Relaxed structures from a DFT study of N on O's site in amorphous In-Ga-Zn oxide (In:Ga:Zn = 2:3:1)

They can include metastable forms and reference structures, such as a clean host or a free molecule. Learned potentials proposed many of the starting structures, and made any amorphous part.

A periodic cell (Ga36In24NO101Zn12, charge -1), relaxed in HSE06:
174
Lattice="12.9229 0 0 0 12.9229 0 0 0 12.9229" pbc="T T T"
Zn 12.542 3.464 0.058
O 7.397 8.418 0.072
O 3.555 2.36 0.182
Ga 2.825 4.085 0.253
Zn 6.193 4.5 0.447
O 1.111 4.606 0.54
O 1.781 7.754 0.534
O 8.64 2.677 0.7
Zn 1.219 11.343 0.706
Ga 9.493 4.291 0.784
O 8.052 5.526 0.803
Zn 10.433 11.574 0.947
O 6.322 1.126 1.035
Ga 12.126 8.817 1.005
O 5.703 10.983 1.092
Ga 2.875 9.089 1.198
O 3.792 12.684 1.168
O 11.686 2.163 1.278
O 4.519 8.42 1.268
O 10.449 9.61 1.258
Ga 7.053 12.298 1.267
O 1.141 0.252 1.374
Ga 2.713 1.186 1.44
Zn 4.752 6.604 1.479
O 3.655 5.074 1.583
O 8.844 12.774 1.625
In 1.066 6.223 1.84
In 6.413 9.134 1.788
Ga 7.31 2.389 1.91
O 12.113 7.196 1.875
O 0.124 10.174 1.912
Ga 12.53 0.785 2.127
O 6.083 3.728 2.149
O 2.549 2.579 2.637
O 9.861 4.454 2.616
O 2.853 10.294 2.608
O 11.359 12.346 2.634
Zn 7.883 6.047 2.732
O 6.331 7.184 2.689
O 8.113 9.973 2.691
Zn 11.357 3.113 2.906
O 12.747 4.581 2.93
Ga 9.658 9.081 2.889
In 4.481 11.585 2.897
In 4.164 3.795 3.209
O 6.497 12.401 3.169
In 11.127 6.078 3.329
O 2.031 7.174 3.427
O 9.37 7.277 3.387
In 9.566 0.308 3.511
O 0.197 1.785 3.614
O 7.932 1.938 3.599
Ga 12.359 10.699 3.619
Ga 1.079 3.441 3.716
O 5.651 9.885 3.873
Zn 2.369 9.31 4.144
O 10.806 9.799 4.174
Zn 7.337 10.878 4.23
O 4.199 0.326 4.266
O 10.531 1.977 4.403
O 4.695 5.777 4.375
In 6.175 1.055 4.492
O 2.46 4.397 4.471
O 7.546 5.113 4.546
In 5.478 7.905 4.494
O 5.393 3.016 4.747
In 8.963 3.44 4.707
Ga 2.916 6.253 4.739
O 0.57 9.598 4.829
O 12.74 12.097 4.824
O 12.231 6.409 5.005
O 8.63 12.176 5.005
O 10.105 5.095 5.284
O 3.594 8.24 5.312
Ga 5.906 4.691 5.358
In 12.492 1.263 5.507
O 0.089 3.502 5.598
In 8.585 6.675 5.648
O 8.622 8.76 5.777
O 2.795 10.812 5.824
In 0.477 7.747 5.931
In 3.417 0.88 6.028
Ga 1.092 11.425 5.984
Ga 11.795 4.932 6.147
O 6.525 7.34 6.156
In 10.487 9.532 6.297
O 2.101 6.229 6.395
O 1.433 0.454 6.456
O 6.411 0.556 6.492
O 8.107 3.163 6.648
O 3.294 2.794 6.82
In 1.686 4.149 6.836
Ga 8.542 12.164 6.838
Ga 3.356 9.339 6.863
O 7.116 10.905 7.027
O 5.521 4.968 7.103
O 11.992 8.526 7.23
O 10.134 11.322 7.309
O 11.734 1.102 7.423
Ga 7.561 9.079 7.402
O 10.913 3.78 7.457
O 12.823 5.701 7.491
O 1.72 8.608 7.507
O 0.113 11.079 7.541
Ga 7.197 1.804 7.614
O 8.776 5.995 7.651
Ga 5.528 11.79 7.691
Ga 9.165 4.215 7.791
Ga 5.743 6.664 7.832
O 3.973 12.906 7.82
O 4.633 10.142 7.94
O 8.66 0.712 8.012
O 4.062 7.523 8.078
Ga 2.356 6.803 8.283
O 9.263 9.052 8.26
Ga 12.138 12.472 8.316
Zn 1.909 1.106 8.386
O 0.87 2.777 8.385
In 4.387 3.651 8.432
Ga 11.971 2.723 8.529
Ga 0.179 9.446 8.499
O 2.595 4.898 8.694
N 6.762 7.984 8.799
O 6.224 2.684 8.856
Ga 12.43 6.047 9.233
Ga 9.919 10.616 9.161
O 6.074 12.687 9.213
In 8.792 7.259 9.418
O 0.662 0.012 9.486
O 8.971 3.727 9.549
Ga 9.659 0.855 9.601
O 3.341 2.053 9.608
In 4.982 8.895 9.648
O 11.561 9.77 9.644
O 10.819 12.325 9.609
Ga 4.35 0.452 9.75
O 5.342 5.27 9.676
O 1.023 7.067 9.667
O 10.931 6.851 9.902
O 1.407 9.815 9.911
O 11.08 2.003 10.025
O 12.401 4.356 9.96
O 8.318 11.148 9.952
In 1.598 3.59 10.256
In 7.042 4.074 10.264
Ga 1.547 11.548 10.486
O 3.29 12.065 10.573
Zn 10.567 3.988 10.685
Ga 7.189 12.58 10.715
O 3.647 7.662 10.821
O 8.39 1.078 10.885
O 7.985 5.919 10.893
Ga 11.132 8.447 10.863
Ga 4.336 5.972 11.062
O 9.319 8.614 11.075
O 5.663 10.18 11.105
In 12.39 0.643 11.385
In 1.645 8.319 11.396
O 5.361 0.373 11.472
O 3.054 4.692 11.454
In 7.741 9.9 11.576
O 0.627 2.37 11.672
O 6.111 3.276 11.928
O 0.489 11.855 11.916
O 12.445 8.519 12.127
In 4.393 11.413 12.322
Ga 7.426 6.735 12.397
O 7.641 11.832 12.415
O 10.821 4.383 12.519
O 5.578 6.14 12.519
O 10.81 12.911 12.534
Ga 5.257 1.792 12.584
Zn 9.215 0.997 12.749
O 2.628 10.208 12.652
